Relaxed surfaces of La4Ga6FI (R3m)

Miller indices refer to the conventional cell with roughly a = 4.3 Å, c = 57.0 Å. A slab's termination, or an adsorbate's site, needn't be the most stable one. Unless it was free, the lattice is the bulk crystal's, which may come from another functional.

A (0001) slab (1 F, 6 Ga, 1 I and 4 La atoms), relaxed in r2SCAN+rVV10 with the first 5 atoms held:
12
Lattice="4.2513 0 0 -2.1257 3.6817 0 0 0 31.9563" pbc="T T F"
Ga 0 0 12.375
La 0 2.454 14.436
Ga 0 0 16.567
Ga 2.126 1.227 16.772
La 0 2.454 18.933
I 0 0 7.86
La 0 2.454 10.019
Ga 2.126 1.227 11.977
Ga 2.126 1.227 20.849
Ga 0 0 21.447
La 0 2.454 23.35
F 2.126 1.227 24.333

A (1 0 -1 10) slab (4 F, 24 Ga, 4 I and 16 La atoms), relaxed in r2SCAN+rVV10 with the first 19 atoms held:
48
Lattice="4.2513 0 0 0 22.626 0 0 0 27.5993" pbc="T T F"
La 0 2.874 11.637
Ga 2.126 0.476 11.724
La 2.126 8.648 12.291
Ga 0 10.909 12.293
Ga 0 5.995 12.544
Ga 2.126 12.049 13.017
La 0 14.403 12.958
F 2.126 15.683 13.593
Ga 2.126 1.464 14.008
La 0 21.831 14.006
I 2.126 19.276 14.195
Ga 0 7.499 14.495
La 2.126 4.871 14.73
Ga 0 2.473 14.817
La 0 10.645 15.385
Ga 2.126 12.906 15.386
Ga 2.126 7.992 15.637
Ga 0 14.046 16.11
La 2.126 16.4 16.052
I 2.126 15.191 7.806
La 0 17.811 7.849
Ga 2.126 19.9 7.83
La 2.126 0.814 8.512
Ga 0 3.077 8.455
Ga 0 20.865 8.723
Ga 2.126 8.906 9.112
La 0 6.59 9.169
Ga 2.126 3.967 9.381
Ga 0 9.91 9.945
La 2.126 12.432 10.019
F 0 13.648 10.483
Ga 0 22.135 10.874
I 0 17.248 11.049
La 2.126 19.834 10.961
Ga 2.126 5.557 11.332
F 0 17.844 16.651
La 2.126 1.406 17.041
Ga 0 3.717 17.058
I 0 21.508 17.418
Ga 2.126 9.49 17.653
Ga 2.126 4.702 17.898
La 0 6.966 17.863
La 2.126 12.625 18.495
Ga 0 14.981 18.462
Ga 0 10.338 18.593
La 0 18.332 18.949
Ga 2.126 15.987 19.157
F 2.126 19.345 19.301

A (11-20) slab (8 F, 48 Ga, 8 I and 32 La atoms), relaxed in r2SCAN+rVV10:
96
Lattice="7.3635 0 0 2.4545 19.0085 0 0 0 30.5196" pbc="T T F"
I 7.46 7.917 7.471
La 2.391 10.497 7.627
Ga 4.896 12.264 7.594
Ga 7.389 12.519 7.607
La 2.523 14.6 7.669
Ga 7.424 16.676 7.664
Ga 4.915 16.826 7.673
La 0.011 0.022 7.766
Ga 4.939 2.412 7.848
Ga 2.486 2.535 7.863
La 7.348 4.508 8.235
I 3.64 8.021 9.599
La 6.168 10.193 9.724
Ga 3.734 12.36 9.845
Ga 8.586 12.138 9.876
La 6.157 14.523 9.917
Ga 3.734 16.693 9.877
Ga 8.603 16.715 9.88
La 6.174 18.986 9.88
Ga 1.264 2.042 9.977
Ga 6.152 1.953 9.986
F 1.286 5.333 10.024
F 5.945 5.269 10.084
La 3.618 4.502 10.221
I 7.327 7.952 11.954
La 2.479 10.132 11.972
Ga 4.936 12.032 12.016
Ga 7.395 12.39 12.04
La 2.497 14.473 11.994
Ga 2.501 1.862 12.107
Ga 4.95 2.373 12.12
La 7.44 4.457 12.075
Ga 7.408 16.62 12.058
Ga 4.956 16.751 12.05
La 2.49 18.895 12.06
F 2.512 5.213 12.346
Ga 6.187 1.81 14.214
Ga 1.269 2.36 14.195
F 6.218 5.163 14.177
I 3.684 7.886 14.161
La 6.157 10.11 14.172
Ga 8.626 11.999 14.185
Ga 3.718 12.368 14.179
La 6.184 14.441 14.184
Ga 3.731 16.575 14.189
Ga 8.637 16.727 14.197
La 6.185 18.908 14.196
La 3.756 4.396 14.271
La 7.438 4.396 16.249
Ga 2.505 1.81 16.306
Ga 4.951 2.36 16.324
F 2.536 5.163 16.342
La 2.475 10.11 16.348
Ga 4.944 11.999 16.335
Ga 7.4 12.368 16.341
La 2.503 14.441 16.335
Ga 7.412 16.575 16.33
Ga 4.956 16.727 16.323
La 2.503 18.908 16.323
I 7.366 7.886 16.358
F 6.194 5.213 18.174
Ga 6.183 1.862 18.413
Ga 1.268 2.373 18.399
La 3.758 4.457 18.444
La 6.161 10.132 18.548
Ga 8.617 12.032 18.503
Ga 3.713 12.39 18.48
La 6.178 14.473 18.526
Ga 3.727 16.62 18.461
Ga 8.638 16.751 18.47
La 6.172 18.895 18.46
I 3.646 7.952 18.566
La 7.299 4.502 20.299
F 2.264 5.269 20.436
Ga 2.47 1.953 20.534
Ga 4.946 2.042 20.542
F 4.968 5.333 20.496
Ga 4.904 12.138 20.643
La 2.476 14.523 20.603
Ga 4.921 16.715 20.64
Ga 7.416 16.693 20.643
La 2.492 18.986 20.639
Ga 7.415 12.36 20.674
La 2.486 10.193 20.796
I 7.322 8.021 20.921
La 3.666 4.508 22.285
Ga 1.258 2.412 22.672
Ga 6.167 2.535 22.656
La 3.692 0.022 22.753
Ga 8.597 16.826 22.846
La 6.073 10.497 22.893
Ga 8.578 12.264 22.925
Ga 3.707 12.519 22.912
La 6.205 14.6 22.851
Ga 3.742 16.676 22.856
I 3.778 7.917 23.049

A (01-18) slab (4 F, 24 Ga, 4 I and 16 La atoms), relaxed in r2SCAN+rVV10 with the first 20 atoms held:
48
Lattice="4.2513 0 0 0 21.3943 0 0 0 29.2379" pbc="T T F"
La 2.126 9.569 12.401
Ga 0 12.321 12.441
Ga 0 7.086 12.5
F 2.126 15.318 12.608
I 0 18.274 12.753
Ga 2.126 6.34 13.496
Ga 2.126 1.126 13.565
La 0 3.884 13.609
Ga 0 10.692 14.362
La 2.126 13.543 14.454
Ga 0 0.926 14.843
La 2.126 19.708 14.876
La 0 7.879 15.672
Ga 2.126 10.631 15.712
Ga 2.126 5.396 15.771
F 0 13.629 15.879
I 2.126 16.584 16.024
Ga 0 4.651 16.767
Ga 0 20.831 16.837
La 2.126 2.194 16.88
Ga 0 14.663 7.933
La 2.126 16.916 8.407
La 0 11.324 9.06
Ga 2.126 9.096 9.234
Ga 2.126 14.008 9.178
I 2.126 20.14 9.27
F 0 17.166 9.602
Ga 0 8.231 10.228
La 2.126 5.687 10.305
Ga 0 3.433 10.472
Ga 2.126 12.344 11.057
La 0 15.157 11.343
La 0 0.137 11.479
Ga 2.126 2.583 11.464
La 0 11.97 17.662
Ga 2.126 9.173 17.774
Ga 2.126 20.644 18.116
F 2.126 12.844 18.19
La 0 17.999 18.231
Ga 0 8.422 18.83
La 2.126 6.131 18.937
Ga 0 3.538 19.018
I 0 14.946 19.854
Ga 2.126 2.729 20.029
Ga 2.126 19.261 20.118
La 0 0.523 20.245
Ga 0 18.805 21.406
La 2.126 16.757 21.633

A (11-26) slab (5 F, 30 Ga, 5 I and 20 La atoms), relaxed in r2SCAN+rVV10 with the first 26 atoms held:
60
Lattice="7.3635 0 0 2.4545 19.4781 0 0 0 27.4989" pbc="T T F"
Ga 3.682 15.779 11.804
Ga 8.591 15.979 11.848
I 7.363 6.779 11.969
La 6.136 18.088 12.32
La 2.454 8.974 12.46
Ga 6.136 0.462 12.734
Ga 1.227 1.014 12.858
Ga 4.909 10.825 12.874
Ga 7.363 11.224 12.963
La 3.682 2.975 13.296
La 2.454 13.236 13.413
F 6.136 3.688 13.456
Ga 7.363 15.315 13.878
Ga 4.909 15.515 13.923
I 3.682 6.315 14.043
La 2.454 17.624 14.394
La 6.136 8.51 14.534
Ga 2.454 -0.002 14.809
Ga 4.909 0.55 14.932
Ga 8.591 10.361 14.948
Ga 3.682 10.76 15.037
La 7.363 2.511 15.371
F 2.454 3.224 15.53
La 6.136 12.772 15.487
Ga 3.682 14.851 15.952
Ga 8.591 15.051 15.997
I 7.405 8.397 7.477
La 2.408 10.435 8.252
Ga 4.939 12.122 8.661
Ga 7.414 12.681 8.774
La 2.615 14.366 9.177
I 3.596 7.636 9.635
Ga 7.358 16.018 9.57
Ga 4.873 16.72 9.725
La 6.164 9.609 10.222
La 2.35 18.531 10.175
Ga 2.414 0.902 10.514
Ga 4.851 1.422 10.795
Ga 8.588 11.465 10.802
Ga 3.728 11.707 10.845
La 7.411 3.31 11.427
La 6.108 13.741 11.477
F 2.113 4.156 12.001
I 7.444 5.882 16.285
La 6.13 17.122 16.475
La 2.4 8.285 16.717
Ga 8.546 19.018 16.895
Ga 3.675 19.32 16.918
Ga 4.903 9.963 17.141
Ga 7.383 10.286 17.237
La 3.613 1.995 17.354
F 6.052 2.787 17.632
La 2.512 12.299 17.619
Ga 7.396 14.298 18.079
Ga 4.897 14.595 18.141
F 1.737 2.944 18.503
La 2.42 16.645 18.585
Ga 4.865 18.741 19.103
Ga 7.311 19.002 19.095
La 7.409 1.446 19.154

A (11-26) slab (8 F, 48 Ga, 8 I and 32 La atoms), relaxed in r2SCAN+rVV10 with the first 27 atoms held:
96
Lattice="7.3635 0 0 2.4545 19.4781 0 0 0 33.7221" pbc="T T F"
Ga 2.454 -0.002 14.809
Ga 4.909 0.55 14.932
Ga 8.591 10.361 14.948
Ga 3.682 10.76 15.037
La 7.363 2.511 15.371
F 2.454 3.224 15.53
La 6.136 12.772 15.487
Ga 3.682 14.851 15.952
Ga 8.591 15.051 15.997
I 7.363 5.851 16.118
La 6.136 17.16 16.469
La 2.454 8.046 16.608
Ga 8.591 19.012 16.883
Ga 1.227 0.086 17.006
Ga 4.909 9.897 17.023
Ga 7.363 10.296 17.112
La 3.682 2.047 17.445
F 6.136 2.76 17.604
La 2.454 12.308 17.562
Ga 7.363 14.387 18.027
Ga 4.909 14.587 18.071
I 3.682 5.387 18.192
La 2.454 16.696 18.543
La 6.136 7.582 18.683
Ga 4.909 18.548 18.957
Ga 1.227 9.433 19.097
Ga 7.363 19.1 19.081
I 7.318 8.684 7.308
La 2.359 10.627 8.179
Ga 4.892 12.311 8.628
Ga 7.376 12.882 8.743
La 2.609 14.499 9.118
I 3.544 7.804 9.456
Ga 7.356 16.06 9.487
Ga 4.88 16.627 9.653
La 6.123 9.769 10.129
La 2.365 18.601 10.167
Ga 2.387 1.361 10.694
Ga 4.847 1.434 10.749
Ga 8.54 11.599 10.758
Ga 3.693 11.82 10.809
La 7.264 3.326 11.524
La 6.079 13.827 11.49
I 7.242 6.917 11.673
Ga 3.675 15.933 11.786
Ga 8.551 15.975 11.776
La 2.402 9.115 12.28
La 6.133 18.102 12.259
Ga 6.091 0.523 12.742
Ga 1.207 0.614 12.77
Ga 4.88 10.917 12.836
Ga 7.359 11.24 12.94
La 3.567 2.964 13.426
F 1.232 3.828 13.358
La 2.441 13.3 13.383
F 5.901 3.73 13.5
I 3.612 6.432 13.88
Ga 7.369 15.383 13.895
Ga 4.896 15.553 13.938
La 6.121 8.534 14.449
La 2.431 17.599 14.391
Ga 3.682 9.797 19.171
La 7.36 1.598 19.501
F 2.453 2.322 19.718
La 6.136 11.829 19.676
Ga 3.69 13.933 20.101
Ga 8.584 14.081 20.131
I 7.313 5 20.554
La 6.132 16.185 20.614
La 2.48 7.16 20.913
Ga 8.599 18.078 20.972
Ga 3.686 18.609 21.112
Ga 4.888 9.071 21.21
Ga 7.401 9.29 21.29
La 3.688 1.178 21.549
La 2.417 11.433 21.65
F 6.126 1.823 21.769
Ga 7.37 13.497 22.232
Ga 4.875 13.556 22.263
I 3.757 4.545 22.647
La 2.456 15.719 22.633
La 6.043 7.028 23.035
Ga 4.858 17.602 23.09
Ga 7.359 17.952 23.093
Ga 1.228 8.656 23.443
La 7.305 0.56 23.578
Ga 3.709 9.162 23.553
F 2.418 1.356 23.835
La 6.271 10.984 23.926
Ga 3.697 12.719 24.379
Ga 8.562 13.356 24.481
La 6.027 15.227 24.825
F 5.526 1.449 24.89
Ga 8.534 17.152 25.264
Ga 3.622 17.593 25.301
La 6.196 19.466 25.355

A (10-14) slab (3 F, 18 Ga, 3 I and 12 La atoms), relaxed in r2SCAN+rVV10 with the first 14 atoms held:
36
Lattice="4.2513 0 0 0 19.6322 0 0 0 27.4587" pbc="T T F"
Ga 0 13.898 11.836
Ga 0 3.067 12.098
La 2.126 16.201 12.509
I 0 9.488 12.975
Ga 2.126 3.921 13.145
Ga 0 18.769 13.113
La 2.126 11.972 13.601
La 0 6.174 13.831
Ga 0 14.116 14.315
Ga 2.126 18.878 14.353
F 2.126 7.188 14.837
La 0 1.843 14.95
Ga 2.126 14.819 15.401
Ga 2.126 3.987 15.663
La 0 0.11 7.912
Ga 2.126 2.221 8.539
I 2.126 8.616 9.26
Ga 2.126 18.173 9.412
Ga 0 2.985 9.563
La 0 11.108 10.084
La 2.126 5.28 10.458
Ga 2.126 13.077 10.748
Ga 0 18.105 10.702
F 0 6.295 11.303
La 2.126 0.971 11.485
La 0 17.12 15.968
Ga 0 4.778 16.604
I 2.126 10.549 16.729
Ga 2.126 19.625 16.74
La 2.126 7.017 17.206
La 0 13.105 17.188
F 0 7.869 17.89
Ga 2.126 15.223 17.97
Ga 0 19.566 18.029
Ga 0 16.078 18.958
La 2.126 18.144 19.607

A (0 1 -1 11) slab (8 F, 48 Ga, 8 I and 32 La atoms), relaxed in r2SCAN+rVV10 with the first 38 atoms held:
96
Lattice="8.5026 0 0 2.1257 23.3145 0 0 0 27.647" pbc="T T F"
La 2.126 22.699 11.842
La 6.377 22.699 11.842
Ga 2.126 14.448 12.003
Ga 6.377 14.448 12.003
Ga 4.251 8.398 12.222
Ga 8.503 8.398 12.222
La 4.251 16.92 12.253
La 8.503 16.92 12.253
La 2.126 11.122 12.652
La 6.377 11.122 12.652
Ga 2.126 19.639 12.679
Ga 6.377 19.639 12.679
Ga 4.251 13.57 12.885
Ga 8.503 13.57 12.885
La 4.251 5.43 13.124
La 8.503 5.43 13.124
F 4.251 22.584 13.265
F 8.503 22.584 13.265
Ga 2.126 8.021 13.459
Ga 6.377 8.021 13.459
I 4.251 2.175 13.824
I 8.503 2.175 13.824
Ga 2.126 17.757 14.353
Ga 6.377 17.757 14.353
La 4.251 20.567 14.843
La 8.503 20.567 14.843
Ga 4.251 12.316 15.005
Ga 8.503 12.316 15.005
Ga 2.126 6.266 15.224
Ga 6.377 6.266 15.224
La 2.126 14.788 15.255
La 6.377 14.788 15.255
La 4.251 8.991 15.653
La 8.503 8.991 15.653
Ga 4.251 17.508 15.681
Ga 8.503 17.508 15.681
Ga 2.126 11.439 15.887
Ga 6.377 11.439 15.887
I 8.503 6.658 7.763
Ga 2.125 22.513 8.446
Ga 6.377 22.516 8.443
Ga 4.251 16.908 9.065
Ga 8.502 16.904 9.062
La 2.121 1.366 9.153
La 6.381 1.366 9.154
La 2.125 19.125 9.169
La 6.378 19.124 9.17
Ga 2.134 11.153 9.485
Ga 6.369 11.152 9.485
La 4.251 13.402 9.627
La 8.503 13.392 9.631
Ga 4.251 21.747 9.644
Ga 8.502 21.746 9.643
Ga 2.125 15.911 9.923
Ga 6.377 15.91 9.922
La 2.046 7.791 10.045
La 6.457 7.791 10.045
Ga 4.251 10.103 10.292
F 4.25 1.545 10.428
F 8.503 1.554 10.433
Ga 8.503 10.21 10.381
I 2.147 4.467 10.692
I 6.356 4.466 10.692
Ga 4.251 19.863 11.313
Ga 8.503 19.862 11.313
La 2.124 3.288 16.128
La 6.379 3.288 16.128
F 2.126 20.493 16.268
F 6.377 20.54 16.276
Ga 4.251 5.867 16.472
Ga 8.503 5.866 16.473
I 2.096 0.024 16.975
I 6.408 0.023 16.976
Ga 4.259 15.782 17.526
Ga 8.495 15.784 17.529
La 2.125 18.512 17.756
La 6.377 18.702 17.861
Ga 2.126 10.001 17.967
Ga 6.377 9.997 17.964
Ga 4.252 4.145 18.239
Ga 8.503 4.157 18.249
La 4.251 12.592 18.245
La 8.503 12.59 18.243
Ga 2.125 14.883 18.445
Ga 6.377 14.877 18.459
F 4.184 19.375 18.484
F 8.57 19.38 18.481
La 2.129 6.805 18.736
La 6.374 6.804 18.735
Ga 4.251 9.035 18.838
Ga 8.503 9.03 18.838
La 8.504 1.354 19.22
La 4.252 1.234 19.267
Ga 2.139 3.409 19.359
Ga 6.365 3.409 19.359
I 6.373 21.529 20.258

A (21-34) slab (8 F, 48 Ga, 8 I and 32 La atoms), relaxed in r2SCAN+rVV10 with the first 38 atoms held:
96
Lattice="11.2479 0 0 -1.6068 19.0988 0 0 0 27.1567" pbc="T T F"
La 10.444 4.859 11.54
La 1.607 10.549 11.451
Ga 4.017 12.482 11.728
Ga 6.427 17.106 11.743
F 1.607 5.631 11.931
La 10.444 0.407 11.975
Ga 6.427 12.934 12.15
Ga 1.607 2.341 12.252
La 8.838 15.031 12.412
I 6.427 8.401 12.593
Ga 0 17.4 12.647
Ga 4.017 2.949 12.659
La 8.838 10.684 12.836
La 6.427 4.994 12.925
Ga 0 12.617 13.113
Ga 2.41 17.242 13.128
F 8.838 5.766 13.316
La 6.427 0.542 13.36
Ga 2.41 13.069 13.535
Ga 8.838 2.477 13.637
La 4.821 15.166 13.797
Ga 0 3.084 14.044
I 2.41 8.536 13.978
Ga 7.231 17.536 14.032
La 4.821 10.819 14.221
La 2.41 5.129 14.31
Ga 7.231 12.753 14.498
Ga 9.641 17.377 14.513
La 2.41 0.677 14.745
F 4.821 5.902 14.701
Ga 9.641 13.205 14.92
Ga 4.821 2.612 15.022
La 0.803 15.301 15.182
Ga 7.231 3.219 15.429
I 9.641 8.671 15.363
Ga 3.214 17.671 15.417
La 0.803 10.954 15.606
La 9.641 5.264 15.695
La 0.14 -0.001 7.986
I 7.269 8.237 8.096
Ga 2.576 2.12 8.372
Ga 4.909 2.697 8.453
Ga 0.969 17.184 8.582
La 9.627 10.532 8.723
Ga 3.348 16.453 8.827
Ga 0.934 12.191 8.942
La 7.062 0.078 9.149
La 7.262 4.615 9.054
Ga 9.506 2.004 9.318
Ga 3.35 12.882 9.266
La 5.787 14.771 9.627
F 9.224 5.624 9.699
I 3.205 8.136 9.677
Ga 7.935 17.391 9.706
Ga 0.683 2.576 9.874
La 5.564 10.511 9.953
La 3.269 4.768 10.339
Ga 7.95 12.289 10.289
Ga -0.865 17.09 10.316
F 5.694 5.59 10.586
La 3.265 0.247 10.704
Ga -0.806 12.643 10.741
Ga 5.606 2.257 10.84
I 10.429 8.364 11.047
La 1.52 14.888 11.035
Ga 3.994 17.152 11.217
Ga 8.048 2.698 11.284
Ga 3.173 12.95 15.903
Ga 5.638 17.631 15.94
F 0.813 6.112 16.019
La 9.702 0.767 16.13
Ga 5.625 13.318 16.345
La 7.963 15.46 16.362
Ga 0.867 2.698 16.527
F 7.715 6.295 16.616
Ga 3.27 3.32 16.821
Ga -0.749 17.721 16.871
La 5.594 5.39 16.959
I 5.603 9.021 16.976
La 8.075 11.253 17.077
Ga -0.725 13.228 17.325
Ga 1.708 17.419 17.435
La 5.461 0.958 17.553
Ga 1.706 13.728 17.837
Ga 7.953 2.782 17.901
La 4.209 15.676 18.025
Ga 10.309 3.527 18.05
La 1.761 5.507 18.091
I 1.557 9.017 18.318
Ga 6.272 18.311 18.337
La 3.918 11.483 18.398
F 3.946 6.205 18.461
Ga 8.644 17.5 18.62
Ga 6.299 13.18 18.802
Ga 8.655 13.963 18.883
La -0.077 15.769 19.233
